Relaxed structures from a DFT study of AlN (P63mc); wurtzite structure, in biaxial tension in (10-10)

They can include metastable forms, forms that only their symmetry keeps from distorting, and reference structures, such as a clean host or a free molecule. Many lattices were held, and may come from another functional.

The crystal (AlN), relaxed in r2SCAN with its biaxial tensile strain held at 0.8% and its other strains free:
{"group": "Cmc2_1", "cell": {"a": 3.13, "b": 5.353, "c": 5.015}, "sites": [["Al", "4a", 0, 0.3329, 0.4983], ["N", "4a", 0, 0.3322, 0.8787]]}

The crystal (AlN), relaxed in r2SCAN with its biaxial tensile strain held at 2% and its other strains free:
{"group": "Cmc2_1", "cell": {"a": 3.167, "b": 5.317, "c": 5.075}, "sites": [["Al", "4a", 0, 0.3325, 0.499], ["N", "4a", 0, 0.3304, 0.878]]}

The crystal (AlN), relaxed in r2SCAN with its biaxial tensile strain held at 4% and its other strains free:
{"group": "Cmc2_1", "cell": {"a": 3.229, "b": 5.261, "c": 5.174}, "sites": [["Al", "4a", 0, 0.168, 0.5001], ["N", "4a", 0, 0.1725, 0.1229]]}

The crystal (AlN), relaxed in r2SCAN with its biaxial tensile strain held at 6% and its other strains free:
{"group": "Cmc2_1", "cell": {"a": 3.291, "b": 5.209, "c": 5.274}, "sites": [["Al", "4a", 0, 0.3314, 0.5004], ["N", "4a", 0, 0.325, 0.8766]]}

The crystal (AlN), relaxed in r2SCAN with its biaxial tensile strain held at 8% and its other strains free:
{"group": "Cmc2_1", "cell": {"a": 3.353, "b": 5.16, "c": 5.373}, "sites": [["Al", "4a", 0, 0.3309, 0.5006], ["N", "4a", 0, 0.3227, 0.8764]]}

The crystal (AlN), relaxed in r2SCAN with its biaxial tensile strain held at 10% and its other strains free:
{"group": "Cmc2_1", "cell": {"a": 3.415, "b": 5.114, "c": 5.473}, "sites": [["Al", "4a", 0, 0.1695, 0.4997], ["N", "4a", 0, 0.1794, 0.1233]]}

The crystal (AlN), relaxed in r2SCAN with its biaxial tensile strain held at 12% and its other strains free:
{"group": "Cmc2_1", "cell": {"a": 3.477, "b": 5.068, "c": 5.572}, "sites": [["Al", "4a", 0, 0.3301, 0.4995], ["N", "4a", 0, 0.3186, 0.8775]]}

The crystal (AlN), relaxed in r2SCAN with its biaxial tensile strain held at 14% and its other strains free:
{"group": "Cmc2_1", "cell": {"a": 3.54, "b": 5.023, "c": 5.672}, "sites": [["Al", "4a", 0, 0.1704, 0.502], ["N", "4a", 0, 0.1836, 0.121]]}

The crystal (AlN), relaxed in r2SCAN with its biaxial tensile strain held at 18% and its other strains free:
{"group": "Cmc2_1", "cell": {"a": 3.664, "b": 4.892, "c": 5.871}, "sites": [["Al", "4a", 0, 0.3264, 0.4893], ["N", "4a", 0, 0.3082, 0.8877]]}

The crystal (AlN), relaxed in r2SCAN with its biaxial tensile strain held at 20% and its other strains free:
{"group": "Cmc2_1", "cell": {"a": 3.726, "b": 4.735, "c": 5.97}, "sites": [["Al", "4a", 0, 0.3211, 0.4764], ["N", "4a", 0, 0.297, 0.9006]]}

The crystal (AlN), relaxed in r2SCAN with its biaxial tensile strain held at 16% and its other strains free:
{"group": "Cmc2_1", "cell": {"a": 3.602, "b": 4.962, "c": 5.771}, "sites": [["Al", "4a", 0, 0.3284, 0.4946], ["N", "4a", 0, 0.3127, 0.8824]]}

The crystal (AlN), relaxed in PBEsol with its biaxial tensile strain held at 0.8% and its other strains free:
{"group": "Cmc2_1", "cell": {"a": 3.139, "b": 5.367, "c": 5.024}, "sites": [["Al", "4a", 0, 0.1671, 0.9981], ["N", "4a", 0, 0.1679, 0.3789]]}

The crystal (AlN), relaxed in PBEsol with its biaxial tensile strain held at 2% and its other strains free:
{"group": "Cmc2_1", "cell": {"a": 3.177, "b": 5.328, "c": 5.084}, "sites": [["Al", "4a", 0, 0.3325, 0.499], ["N", "4a", 0, 0.3302, 0.878]]}

The crystal (AlN), relaxed in PBEsol with its biaxial tensile strain held at 4% and its other strains free:
{"group": "Cmc2_1", "cell": {"a": 3.239, "b": 5.267, "c": 5.184}, "sites": [["Al", "4a", 0, 0.3318, 0.5], ["N", "4a", 0, 0.3271, 0.877]]}

The crystal (AlN), relaxed in PBEsol with its biaxial tensile strain held at 6% and its other strains free:
{"group": "Cmc2_1", "cell": {"a": 3.301, "b": 5.21, "c": 5.284}, "sites": [["Al", "4a", 0, 0.3311, 0.5006], ["N", "4a", 0, 0.3242, 0.8764]]}

The crystal (AlN), relaxed in PBEsol with its biaxial tensile strain held at 8% and its other strains free:
{"group": "Cmc2_1", "cell": {"a": 3.363, "b": 5.156, "c": 5.383}, "sites": [["Al", "4a", 0, 0.3305, 0.5009], ["N", "4a", 0, 0.3217, 0.8761]]}

The crystal (AlN), relaxed in PBEsol with its biaxial tensile strain held at 10% and its other strains free:
{"group": "Cmc2_1", "cell": {"a": 3.426, "b": 5.104, "c": 5.483}, "sites": [["Al", "4a", 0, 0.1701, 0.0007], ["N", "4a", 0, 0.1807, 0.3763]]}

The crystal (AlN), relaxed in PBEsol with its biaxial tensile strain held at 12% and its other strains free:
{"group": "Cmc2_1", "cell": {"a": 3.488, "b": 5.053, "c": 5.583}, "sites": [["Al", "4a", 0, 0.1707, 0], ["N", "4a", 0, 0.1829, 0.377]]}

The crystal (AlN), relaxed in PBEsol with its biaxial tensile strain held at 14% and its other strains free:
{"group": "Cmc2_1", "cell": {"a": 3.55, "b": 5.002, "c": 5.682}, "sites": [["Al", "4a", 0, 0.1714, 0.9987], ["N", "4a", 0, 0.1853, 0.3783]]}

The crystal (AlN), relaxed in PBEsol with its biaxial tensile strain held at 18% and its other strains free:
{"group": "Cmc2_1", "cell": {"a": 3.675, "b": 4.846, "c": 5.882}, "sites": [["Al", "4a", 0, 0.1757, 0.9906], ["N", "4a", 0, 0.1947, 0.3864]]}

The crystal (AlN), relaxed in PBEsol with its biaxial tensile strain held at 16% and its other strains free:
{"group": "Cmc2_1", "cell": {"a": 3.613, "b": 4.932, "c": 5.782}, "sites": [["Al", "4a", 0, 0.327, 0.4956], ["N", "4a", 0, 0.3105, 0.8814]]}

The crystal (AlN), relaxed in RPBE with its biaxial tensile strain held at 0.8% and its other strains free:
{"group": "Cmc2_1", "cell": {"a": 3.171, "b": 5.424, "c": 5.085}, "sites": [["Al", "4a", 0, 0.333, 0.4983], ["N", "4a", 0, 0.3322, 0.8787]]}

The crystal (AlN), relaxed in RPBE with its biaxial tensile strain held at 2% and its other strains free:
{"group": "Cmc2_1", "cell": {"a": 3.209, "b": 5.388, "c": 5.146}, "sites": [["Al", "4a", 0, 0.3326, 0.499], ["N", "4a", 0, 0.3304, 0.878]]}

The crystal (AlN), relaxed in RPBE with its biaxial tensile strain held at 4% and its other strains free:
{"group": "Cmc2_1", "cell": {"a": 3.272, "b": 5.333, "c": 5.247}, "sites": [["Al", "4a", 0, 0.3322, 0.4999], ["N", "4a", 0, 0.3276, 0.8771]]}

The crystal (AlN), relaxed in RPBE with its biaxial tensile strain held at 6% and its other strains free:
{"group": "Cmc2_1", "cell": {"a": 3.334, "b": 5.282, "c": 5.347}, "sites": [["Al", "4a", 0, 0.3317, 0.5003], ["N", "4a", 0, 0.3251, 0.8767]]}

The crystal (AlN), relaxed in RPBE with its biaxial tensile strain held at 8% and its other strains free:
{"group": "Cmc2_1", "cell": {"a": 3.397, "b": 5.233, "c": 5.448}, "sites": [["Al", "4a", 0, 0.3314, 0.5003], ["N", "4a", 0, 0.3228, 0.8767]]}

The crystal (AlN), relaxed in RPBE with its biaxial tensile strain held at 10% and its other strains free:
{"group": "Cmc2_1", "cell": {"a": 3.46, "b": 5.187, "c": 5.549}, "sites": [["Al", "4a", 0, 0.3311, 0.4999], ["N", "4a", 0, 0.3207, 0.8771]]}

The crystal (AlN), relaxed in RPBE with its biaxial tensile strain held at 12% and its other strains free:
{"group": "Cmc2_1", "cell": {"a": 3.523, "b": 5.143, "c": 5.65}, "sites": [["Al", "4a", 0, 0.3308, 0.499], ["N", "4a", 0, 0.3188, 0.878]]}

The crystal (AlN), relaxed in RPBE with its biaxial tensile strain held at 14% and its other strains free:
{"group": "Cmc2_1", "cell": {"a": 3.586, "b": 5.098, "c": 5.751}, "sites": [["Al", "4a", 0, 0.3305, 0.4974], ["N", "4a", 0, 0.3166, 0.8796]]}

The crystal (AlN), relaxed in RPBE with its biaxial tensile strain held at 18% and its other strains free:
{"group": "Cmc2_1", "cell": {"a": 3.712, "b": 4.97, "c": 5.953}, "sites": [["Al", "4a", 0, 0.3277, 0.4878], ["N", "4a", 0, 0.308, 0.8892]]}

The crystal (AlN), relaxed in RPBE with its biaxial tensile strain held at 20% and its other strains free:
{"group": "Cmc2_1", "cell": {"a": 3.775, "b": 4.834, "c": 6.054}, "sites": [["Al", "4a", 0, 0.3242, 0.475], ["N", "4a", 0, 0.2976, 0.902]]}

The crystal (AlN), relaxed in RPBE with its biaxial tensile strain held at 16% and its other strains free:
{"group": "Cmc2_1", "cell": {"a": 3.649, "b": 5.038, "c": 5.852}, "sites": [["Al", "4a", 0, 0.3295, 0.4936], ["N", "4a", 0, 0.3126, 0.8834]]}
